Relaxed point defects in SmTh3N4 (R-3m)

Each is one defect in a periodic cell, named by the atoms that it adds and removes. Nearby atoms may have rearranged, and its site needn't be the most stable one. Unless it was free, the lattice is the bulk crystal's, which may come from another functional.

One N vacancy (N27Sm7Th21), relaxed in r2SCAN:
55
Lattice="9.0936 -3.1501 0 -7.2748 -6.3002 0 5.4561 5.2502 -11.8758" pbc="T T T"
Sm 5.458 -1.062 -11.872
Sm 1.819 -1.05 -11.87
Sm 9.101 -1.043 -11.873
Sm 7.263 2.104 -11.871
N -0.008 -2.107 -10.368
N 3.644 -2.103 -10.369
N 7.282 -2.102 -10.368
N 5.451 1.043 -10.371
N 1.816 1.056 -10.37
N 9.093 1.056 -10.371
Th 1.826 -3.151 -8.946
Th 5.457 -3.109 -8.897
Th -0.004 -0.007 -8.945
Th 3.634 0.008 -8.945
Th 7.275 0.001 -8.945
Th 10.879 -0.019 -8.896
Th 5.491 3.127 -8.896
N -0.004 -4.187 -7.462
N 3.63 -4.191 -7.459
N 7.289 -4.193 -7.459
N 1.821 -1.051 -7.458
N 5.453 -1.064 -7.468
N 9.104 -1.048 -7.47
N 3.636 2.088 -7.46
Th 5.458 -5.251 -5.952
Th 1.823 -5.249 -5.942
Th -0.006 -2.096 -5.937
Th 3.641 -2.104 -5.94
Th 7.275 -2.106 -5.935
Th 1.822 1.053 -5.94
Th 5.452 1.053 -5.94
N 3.633 -6.295 -4.41
N -1.819 -3.156 -4.399
N 1.811 -3.147 -4.411
N 5.457 -3.146 -4.399
N 0.006 -0.004 -4.398
N 3.634 -0.007 -4.415
N 7.277 0.005 -4.419
Th 1.814 -7.348 -2.938
Th -3.645 -4.2 -2.942
Th 0.005 -4.202 -2.937
Th 3.637 -4.205 -2.941
Th 7.273 -4.199 -2.913
Th 1.824 -1.053 -2.935
Th 5.458 -1.043 -2.94
N 1.821 -5.25 -1.509
N 5.454 -5.251 -1.505
N -5.465 -5.247 -1.496
N -1.814 -5.237 -1.494
N 0.001 -2.102 -1.509
N 3.645 -2.109 -1.495
N 7.274 -2.101 -1.501
Sm -7.207 -6.261 -0.036
Sm -1.819 -3.232 -0.035
Sm 5.385 -3.108 -0.037
